Relaxed structures: P63/mmc Cr2AlC(0001) on I-42d CuAlTe2(110)

15 cells of Cr2AlC(0001) on 2 of CuAlTe2(110), with [4-510] along [1-11]; the film is strained by +0.1% and −1.8% in the plane and +0.4% along its normal. The learned potential PET-MAD placed the film on the substrate, for up to three pairs of terminations. DFT then relaxed up to 6 Å on each side of the interface, with the rest of the substrate held and the rest of the film rigid, and the same atoms of each slab alone.

The interface (48 Al, 30 C, 60 Cr, 18 Cu and 36 Te atoms), relaxed in r2SCAN+rVV10:
192
Lattice="7.3394 0 0 2.5272 13.8676 0 0 0 44.8" pbc="T T F"
Te 7.248 2.566 7.277
Te 4.842 9.5 7.277
Te 2.344 6.087 7.619
Te 7.277 13.021 7.619
Cu 6.935 0.307 8.318
Cu 4.529 7.241 8.318
Al 1.873 3.648 8.41
Al 6.806 10.581 8.41
Cu 6.497 3.397 9.571
Cu 4.091 10.33 9.571
Al 3.651 0.074 9.783
Te 3.84 2.682 9.808
Te 6.152 5.999 9.791
Al 8.584 7.007 9.783
Te 8.774 9.615 9.808
Te 3.746 12.933 9.791
Te 7.397 2.599 11.87
Cu 2.492 3.472 11.852
Te 2.444 6.05 11.942
Al 4.923 6.899 11.913
Te 4.991 9.533 11.87
Cu 7.425 10.406 11.852
Te 7.377 12.984 11.942
Al 9.856 13.833 11.913
Cu 3.67 0 14.03
Te 3.663 2.569 13.992
Al 6.136 3.467 14.03
Cu 1.264 6.934 14.03
Te 8.596 9.503 13.992
Al 3.73 10.401 14.03
Te 6.173 6.098 14.067
Te 3.767 13.032 14.067
Te 2.504 6.098 16.119
Te 7.437 13.032 16.119
Cu 0 0 16.157
Te 7.333 2.569 16.195
Al 2.467 3.467 16.157
Cu 4.933 6.934 16.157
Te 4.926 9.503 16.195
Al 7.4 10.401 16.157
Te 6.13 6.036 18.247
Te 3.724 12.97 18.247
Al 3.67 0 18.284
Te 3.707 2.631 18.322
Cu 6.136 3.467 18.284
Al 1.264 6.934 18.284
Te 8.64 9.565 18.322
Cu 3.73 10.401 18.284
Te 5.068 9.507 20.289
Al 7.347 0.048 20.408
Te 7.383 2.68 20.398
Cu 2.467 3.487 20.387
Cu 7.443 10.449 20.395
Te 7.407 12.988 20.444
Te 2.418 6.042 20.466
Al 4.929 6.872 20.45
Al 3.752 10.363 22.343
Te 3.689 2.578 22.446
Cu 8.422 6.969 22.444
Cu 3.626 0.029 22.468
Te 8.632 9.528 22.474
Al 6.152 3.432 22.627
Te 3.742 13.003 22.578
Te 6.002 6.113 22.749
Te 5.005 9.74 24.647
Te 7.513 2.308 24.686
Te 2.005 6.201 24.732
Te 7.065 12.825 24.672
Cu 4.671 7.062 24.812
Cu 2.418 13.139 24.769
Al 3.201 3.304 24.924
Al 9.125 10.52 24.892
Cr 6.115 11.207 26.726
Cr 1.939 1.971 26.815
Cr 5.579 8.382 26.835
Cr 3.504 10.242 26.783
Cr 8.679 12.119 26.781
Cr 4.084 0.063 26.881
Cr 6.733 1.03 26.85
Cr 4.575 2.883 26.901
Cr 7.193 3.721 26.878
Cr 2.492 4.729 26.883
Cr 5.074 5.602 26.869
Cr 7.766 6.525 26.851
Cr 3.006 7.408 26.853
Cr 8.232 9.32 26.868
Cr 3.99 13.033 26.855
C 7.174 8.068 27.845
C 2.469 9.005 27.849
C 2.955 11.784 27.839
C 0.93 0.688 27.893
C 3.537 1.629 27.87
C 6.173 2.538 27.941
C 1.434 3.465 27.905
C 4.051 4.381 27.943
C 6.678 5.301 27.851
C 4.57 7.143 27.907
C 5.078 9.937 27.867
C 7.674 10.854 27.851
C 5.579 12.7 27.877
C 8.185 13.646 27.89
C 1.946 6.251 27.965
Cr 9.258 10.556 28.947
Cr 4.539 11.465 28.934
Cr 2.513 0.382 28.96
Cr 5.122 1.294 28.988
Cr 0.407 2.213 29.009
Cr 3.006 3.139 28.999
Cr 5.648 4.09 29.011
Cr 8.236 4.995 28.991
Cr 3.535 5.922 29.009
Cr 6.154 6.845 28.954
Cr 8.748 7.801 28.983
Cr 4.036 8.71 28.954
Cr 6.645 9.621 28.951
Cr 7.146 12.377 28.963
Cr 9.759 13.3 28.963
Al 4.094 0.055 31.064
Al 6.71 0.977 31.067
Al 1.992 1.9 31.076
Al 4.602 2.835 31.07
Al 7.224 3.76 31.079
Al 2.491 4.685 31.077
Al 5.117 5.62 31.077
Al 7.723 6.54 31.067
Al 3 7.475 31.067
Al 5.614 8.385 31.056
Al 8.226 9.319 31.061
Al 3.506 10.235 31.053
Al 6.113 11.153 31.053
Al 8.732 12.074 31.058
Al 4.008 12.997 31.055
Cr 2.517 0.373 33.15
Cr 5.132 1.297 33.15
Cr 0.407 2.222 33.15
Cr 3.022 3.146 33.15
Cr 5.637 4.071 33.15
Cr 0.913 4.995 33.15
Cr 3.528 5.92 33.15
Cr 6.143 6.844 33.15
Cr 1.418 7.769 33.15
Cr 4.033 8.693 33.15
Cr 6.648 9.618 33.15
Cr 1.924 10.542 33.15
Cr 4.539 11.467 33.15
Cr 7.154 12.391 33.15
Cr 2.429 13.316 33.15
C 0.94 0.684 34.241
C 3.555 1.608 34.241
C 6.17 2.533 34.241
C 1.446 3.457 34.241
C 4.061 4.382 34.241
C 6.676 5.306 34.241
C 1.951 6.231 34.241
C 4.566 7.155 34.241
C 7.181 8.08 34.241
C 2.457 9.004 34.241
C 5.072 9.929 34.241
C 7.687 10.853 34.241
C 2.962 11.778 34.241
C 5.577 12.703 34.241
C 8.192 13.627 34.241
Cr 4.088 0.071 35.309
Cr 6.703 0.996 35.309
Cr 1.978 1.92 35.309
Cr 4.593 2.845 35.309
Cr 7.208 3.769 35.309
Cr 2.484 4.694 35.309
Cr 5.099 5.618 35.309
Cr 7.714 6.543 35.309
Cr 2.989 7.467 35.309
Cr 5.604 8.392 35.309
Cr 8.219 9.316 35.309
Cr 3.495 10.241 35.309
Cr 6.11 11.165 35.309
Cr 8.724 12.09 35.309
Cr 4 13.014 35.309
Al 2.509 0.38 37.489
Al 5.124 1.304 37.489
Al 7.739 2.229 37.489
Al 3.014 3.153 37.489
Al 5.629 4.078 37.489
Al 8.244 5.002 37.489
Al 3.52 5.927 37.489
Al 6.135 6.851 37.489
Al 8.75 7.776 37.489
Al 4.025 8.7 37.489
Al 6.64 9.625 37.489
Al 9.255 10.549 37.489
Al 4.531 11.474 37.489
Al 7.146 12.398 37.489
Al 9.761 13.323 37.489

The strained slab of P63/mmc Cr2AlC(0001) alone (30 Al, 30 C and 60 Cr atoms), relaxed in r2SCAN+rVV10:
120
Lattice="7.3394 0 0 2.5272 13.8676 0 0 0 24" pbc="T T F"
Cr 4.103 0.067 6.702
Cr 6.718 0.991 6.703
Cr 1.993 1.915 6.703
Cr 4.609 2.84 6.703
Cr 7.223 3.764 6.703
Cr 2.499 4.689 6.702
Cr 5.114 5.613 6.703
Cr 7.729 6.538 6.703
Cr 3.005 7.463 6.702
Cr 5.62 8.386 6.703
Cr 8.234 9.311 6.703
Cr 3.51 10.236 6.702
Cr 6.125 11.16 6.702
Cr 8.74 12.085 6.702
Cr 4.015 13.01 6.702
C 0.956 0.679 7.718
C 3.571 1.604 7.718
C 6.186 2.528 7.718
C 1.462 3.453 7.718
C 4.077 4.378 7.718
C 6.692 5.302 7.718
C 1.967 6.226 7.717
C 4.582 7.151 7.718
C 7.197 8.076 7.718
C 2.473 9 7.718
C 5.088 9.924 7.717
C 7.702 10.849 7.717
C 2.978 11.773 7.717
C 5.593 12.698 7.717
C 8.208 13.623 7.718
Cr 2.534 0.368 8.817
Cr 5.149 1.293 8.817
Cr 0.425 2.217 8.817
Cr 3.039 3.142 8.817
Cr 5.654 4.066 8.817
Cr 0.93 4.991 8.817
Cr 3.545 5.915 8.817
Cr 6.16 6.84 8.817
Cr 1.436 7.764 8.817
Cr 4.05 8.689 8.817
Cr 6.665 9.614 8.817
Cr 1.941 10.538 8.817
Cr 4.556 11.462 8.816
Cr 7.171 12.387 8.817
Cr 2.446 13.311 8.817
Al 4.115 0.055 10.911
Al 6.729 0.98 10.911
Al 2.005 1.904 10.911
Al 4.62 2.829 10.911
Al 7.235 3.753 10.911
Al 2.51 4.678 10.911
Al 5.125 5.602 10.912
Al 7.74 6.527 10.912
Al 3.016 7.451 10.912
Al 5.631 8.376 10.912
Al 8.246 9.3 10.911
Al 3.521 10.225 10.911
Al 6.136 11.149 10.911
Al 8.751 12.074 10.911
Al 4.027 12.998 10.911
Cr 2.532 0.367 13.001
Cr 5.147 1.291 13.001
Cr 0.423 2.216 13.001
Cr 3.038 3.14 13.001
Cr 5.653 4.065 13.001
Cr 0.928 4.989 13.001
Cr 3.543 5.914 13.001
Cr 6.158 6.838 13.001
Cr 1.434 7.763 13.001
Cr 4.049 8.687 13.001
Cr 6.664 9.612 13.001
Cr 1.939 10.536 13.001
Cr 4.554 11.461 13.001
Cr 7.169 12.385 13.001
Cr 2.445 13.31 13.001
C 0.956 0.678 14.092
C 3.571 1.603 14.092
C 6.186 2.527 14.092
C 1.462 3.452 14.092
C 4.077 4.376 14.092
C 6.691 5.301 14.092
C 1.967 6.225 14.092
C 4.582 7.15 14.092
C 7.197 8.074 14.092
C 2.472 8.999 14.092
C 5.087 9.923 14.092
C 7.702 10.848 14.092
C 2.978 11.772 14.092
C 5.593 12.697 14.092
C 8.208 13.621 14.092
Cr 4.103 0.065 15.16
Cr 6.718 0.99 15.16
Cr 1.994 1.915 15.16
Cr 4.609 2.839 15.16
Cr 7.224 3.764 15.16
Cr 2.499 4.688 15.16
Cr 5.114 5.613 15.16
Cr 7.729 6.537 15.16
Cr 3.005 7.462 15.16
Cr 5.62 8.386 15.16
Cr 8.235 9.311 15.16
Cr 3.51 10.235 15.16
Cr 6.125 11.16 15.16
Cr 8.74 12.084 15.16
Cr 4.016 13.009 15.16
Al 2.525 0.374 17.34
Al 5.14 1.298 17.34
Al 0.415 2.223 17.34
Al 3.03 3.147 17.34
Al 5.645 4.072 17.34
Al 0.921 4.996 17.34
Al 3.535 5.921 17.34
Al 6.151 6.845 17.34
Al 1.426 7.77 17.34
Al 4.041 8.694 17.34
Al 6.656 9.619 17.34
Al 1.932 10.543 17.34
Al 4.546 11.468 17.34
Al 7.161 12.392 17.34
Al 2.437 13.317 17.34

The interface (48 Al, 30 C, 60 Cr, 18 Cu and 36 Te atoms), relaxed in r2SCAN+rVV10:
192
Lattice="7.3394 0 0 2.5272 13.8676 0 0 0 44.8" pbc="T T F"
Te 7.248 2.566 7.25
Te 4.842 9.5 7.25
Te 2.344 6.087 7.592
Te 7.277 13.021 7.592
Cu 6.935 0.307 8.291
Cu 4.529 7.241 8.291
Al 1.873 3.648 8.383
Al 6.806 10.581 8.383
Cu 6.497 3.397 9.544
Cu 4.091 10.33 9.544
Al 3.651 0.074 9.756
Te 3.84 2.682 9.781
Te 6.152 5.999 9.764
Al 8.584 7.007 9.756
Te 8.774 9.615 9.781
Te 3.746 12.933 9.764
Te 7.397 2.599 11.843
Cu 2.492 3.472 11.825
Te 4.991 9.533 11.843
Cu 7.425 10.406 11.825
Te 2.444 6.05 11.915
Al 4.923 6.899 11.886
Te 7.377 12.984 11.915
Al 9.856 13.833 11.886
Cu 3.67 0 14.002
Te 3.663 2.569 13.965
Al 6.136 3.467 14.002
Te 6.173 6.098 14.04
Cu 1.264 6.934 14.002
Te 8.596 9.503 13.965
Al 3.73 10.401 14.002
Te 3.767 13.032 14.04
Cu 0 0 16.13
Al 2.467 3.467 16.13
Te 2.504 6.098 16.092
Cu 4.933 6.934 16.13
Al 7.4 10.401 16.13
Te 7.437 13.032 16.092
Te 7.333 2.569 16.168
Te 4.926 9.503 16.168
Te 6.13 6.036 18.22
Te 3.724 12.97 18.22
Al 3.67 0 18.257
Te 3.707 2.631 18.295
Cu 6.136 3.467 18.257
Al 1.264 6.934 18.257
Te 8.64 9.565 18.295
Cu 3.73 10.401 18.257
Cu 2.417 3.543 20.317
Te 5.023 9.577 20.297
Al 0.041 0.045 20.413
Te 7.364 2.675 20.352
Te 2.45 6.092 20.445
Al 4.949 6.948 20.411
Cu 7.432 10.43 20.376
Te 7.438 12.983 20.386
Cu 3.703 0.145 22.37
Te 3.642 2.679 22.393
Te 8.652 9.574 22.448
Al 3.763 10.459 22.41
Al 6.097 3.518 22.526
Cu 8.569 7.025 22.511
Te 6.139 6.156 22.635
Te 3.848 13.074 22.596
Te 7.555 13.219 24.411
Te 7.512 2.554 24.492
Te 5.146 9.531 24.46
Te 2.355 6.096 24.648
Al 7.903 10.562 24.775
Al 3.159 3.077 24.93
Cu 5.077 6.905 24.951
Cu 2.787 13.099 25.033
Al 5.063 2.684 26.881
Al 5.593 5.375 26.907
Al 8.709 9.071 26.927
Al 4.428 12.825 26.94
Al 7.281 0.744 27.033
Al 2.53 1.706 27.023
Al 7.792 3.526 27.011
Al 8.273 6.326 27.003
Al 3.559 7.182 26.983
Al 6.143 8 26.983
Al 4.013 10.022 26.958
Al 9.283 11.84 27.004
Al 7.113 13.766 26.982
Al 3.043 4.4 27.093
Al 6.69 10.931 27.073
Cr 3.039 0.132 29.008
Cr 5.665 1.073 28.976
Cr 0.941 1.994 29.02
Cr 6.172 3.841 28.99
Cr 1.442 4.766 29.024
Cr 4.075 5.69 29.015
Cr 6.684 6.601 29.044
Cr 1.955 7.522 29.009
Cr 4.57 8.463 28.975
Cr 7.184 9.371 29.009
Cr 2.445 10.303 29.002
Cr 5.053 11.245 28.973
Cr 7.696 12.181 29.001
Cr 3.558 2.902 29.075
Cr 2.971 13.085 29.079
C 1.472 0.453 30.12
C 4.091 1.367 30.097
C 6.702 2.308 30.08
C 1.979 3.226 30.113
C 4.601 4.15 30.101
C 7.207 5.068 30.101
C 2.491 6.003 30.097
C 5.103 6.929 30.095
C 7.718 7.842 30.099
C 2.993 8.772 30.073
C 5.6 9.703 30.065
C 8.212 10.622 30.084
C 3.489 11.539 30.101
C 6.111 12.47 30.076
C 8.724 13.408 30.098
Cr 7.226 0.779 31.18
Cr 2.508 1.681 31.186
Cr 5.139 2.61 31.172
Cr 7.741 3.539 31.175
Cr 3.018 4.473 31.181
Cr 5.632 5.386 31.175
Cr 8.255 6.31 31.182
Cr 3.528 7.248 31.165
Cr 6.133 8.171 31.166
Cr 8.754 9.087 31.164
Cr 4.032 10.008 31.156
Cr 6.636 10.938 31.155
Cr 9.247 11.853 31.177
Cr 4.542 12.773 31.179
Cr 7.149 13.708 31.166
Al 3.039 0.155 33.256
Al 5.654 1.079 33.256
Al 0.929 2.004 33.256
Al 3.544 2.928 33.256
Al 6.159 3.853 33.256
Al 1.435 4.777 33.256
Al 4.05 5.702 33.256
Al 6.665 6.626 33.256
Al 1.94 7.551 33.256
Al 4.555 8.475 33.256
Al 7.17 9.4 33.256
Al 2.446 10.324 33.256
Al 5.061 11.249 33.256
Al 7.676 12.173 33.256
Al 2.951 13.098 33.256
Cr 7.231 0.764 35.36
Cr 2.507 1.688 35.36
Cr 5.122 2.613 35.36
Cr 7.737 3.537 35.36
Cr 3.012 4.462 35.36
Cr 5.627 5.386 35.36
Cr 8.242 6.311 35.36
Cr 3.518 7.235 35.36
Cr 6.133 8.16 35.36
Cr 8.748 9.085 35.36
Cr 4.023 10.009 35.36
Cr 6.638 10.933 35.36
Cr 9.253 11.858 35.36
Cr 4.529 12.783 35.36
Cr 7.144 13.707 35.36
C 1.471 0.453 36.465
C 4.086 1.377 36.465
C 6.701 2.302 36.465
C 1.976 3.226 36.465
C 4.591 4.151 36.465
C 7.206 5.075 36.465
C 2.482 6 36.465
C 5.097 6.924 36.465
C 7.712 7.849 36.465
C 2.987 8.774 36.465
C 5.602 9.698 36.465
C 8.217 10.623 36.465
C 3.493 11.547 36.465
C 6.108 12.472 36.465
C 8.723 13.396 36.465
Cr 3.048 0.143 37.495
Cr 5.663 1.067 37.495
Cr 0.938 1.992 37.495
Cr 3.553 2.916 37.495
Cr 6.168 3.841 37.495
Cr 1.444 4.765 37.495
Cr 4.059 5.69 37.495
Cr 6.674 6.614 37.495
Cr 1.949 7.539 37.495
Cr 4.564 8.463 37.495
Cr 7.179 9.388 37.495
Cr 2.455 10.312 37.495
Cr 5.07 11.237 37.495
Cr 7.684 12.161 37.495
Cr 2.96 13.086 37.495

The strained slab of P63/mmc Cr2AlC(0001) alone (30 Al, 30 C and 60 Cr atoms), relaxed in r2SCAN+rVV10:
120
Lattice="7.3394 0 0 2.5272 13.8676 0 0 0 24" pbc="T T F"
Al 7.249 0.811 6.777
Al 2.524 1.735 6.777
Al 5.139 2.66 6.777
Al 7.754 3.584 6.777
Al 3.03 4.509 6.777
Al 5.645 5.434 6.777
Al 8.26 6.358 6.777
Al 3.535 7.282 6.777
Al 6.15 8.207 6.777
Al 8.765 9.132 6.777
Al 4.041 10.056 6.777
Al 6.655 10.98 6.777
Al 9.271 11.905 6.777
Al 4.546 12.829 6.777
Al 7.161 13.754 6.777
Cr 3.067 0.193 8.858
Cr 5.682 1.117 8.858
Cr 0.957 2.042 8.858
Cr 3.572 2.966 8.858
Cr 6.187 3.891 8.858
Cr 1.463 4.815 8.858
Cr 4.078 5.74 8.858
Cr 6.693 6.664 8.858
Cr 1.968 7.589 8.858
Cr 4.583 8.513 8.858
Cr 7.198 9.438 8.858
Cr 2.474 10.362 8.858
Cr 5.089 11.287 8.858
Cr 7.704 12.211 8.858
Cr 2.979 13.136 8.858
C 1.489 0.506 9.939
C 4.103 1.431 9.939
C 6.718 2.355 9.939
C 1.994 3.28 9.939
C 4.609 4.204 9.939
C 7.224 5.129 9.939
C 2.499 6.053 9.939
C 5.114 6.978 9.939
C 7.729 7.902 9.939
C 3.005 8.827 9.939
C 5.62 9.751 9.939
C 8.235 10.676 9.939
C 3.51 11.6 9.939
C 6.125 12.525 9.939
C 8.74 13.449 9.939
Cr 7.25 0.82 11.017
Cr 2.525 1.744 11.017
Cr 5.14 2.669 11.017
Cr 7.755 3.593 11.017
Cr 3.031 4.518 11.017
Cr 5.646 5.442 11.017
Cr 8.261 6.367 11.017
Cr 3.536 7.291 11.017
Cr 6.151 8.216 11.017
Cr 8.766 9.14 11.017
Cr 4.042 10.065 11.017
Cr 6.657 10.989 11.017
Cr 9.272 11.914 11.017
Cr 4.547 12.838 11.017
Cr 7.162 13.763 11.017
Al 3.053 0.206 13.104
Al 5.668 1.131 13.104
Al 0.944 2.055 13.104
Al 3.559 2.98 13.104
Al 6.174 3.904 13.104
Al 1.449 4.829 13.104
Al 4.064 5.753 13.104
Al 6.679 6.678 13.104
Al 1.955 7.602 13.104
Al 4.57 8.527 13.104
Al 7.185 9.451 13.104
Al 2.46 10.376 13.104
Al 5.075 11.3 13.104
Al 7.69 12.225 13.104
Al 2.966 13.149 13.104
Cr 7.246 0.816 15.208
Cr 2.521 1.74 15.208
Cr 5.136 2.665 15.208
Cr 7.751 3.589 15.208
Cr 3.027 4.514 15.208
Cr 5.641 5.438 15.208
Cr 8.257 6.363 15.208
Cr 3.532 7.287 15.208
Cr 6.147 8.212 15.208
Cr 8.762 9.136 15.208
Cr 4.037 10.061 15.208
Cr 6.652 10.985 15.208
Cr 9.267 11.91 15.208
Cr 4.543 12.834 15.208
Cr 7.158 13.759 15.208
C 1.485 0.505 16.313
C 4.1 1.429 16.313
C 6.715 2.354 16.313
C 1.991 3.278 16.313
C 4.606 4.203 16.313
C 7.221 5.127 16.313
C 2.496 6.052 16.313
C 5.111 6.976 16.313
C 7.726 7.901 16.313
C 3.002 8.825 16.313
C 5.617 9.75 16.313
C 8.232 10.674 16.313
C 3.507 11.599 16.313
C 6.122 12.523 16.313
C 8.737 13.448 16.313
Cr 3.062 0.194 17.343
Cr 5.677 1.119 17.343
Cr 0.953 2.043 17.343
Cr 3.568 2.968 17.343
Cr 6.182 3.892 17.343
Cr 1.458 4.817 17.343
Cr 4.073 5.741 17.343
Cr 6.688 6.666 17.343
Cr 1.964 7.59 17.343
Cr 4.578 8.515 17.343
Cr 7.193 9.439 17.343
Cr 2.469 10.364 17.343
Cr 5.084 11.288 17.343
Cr 7.699 12.213 17.343
Cr 2.974 13.137 17.343
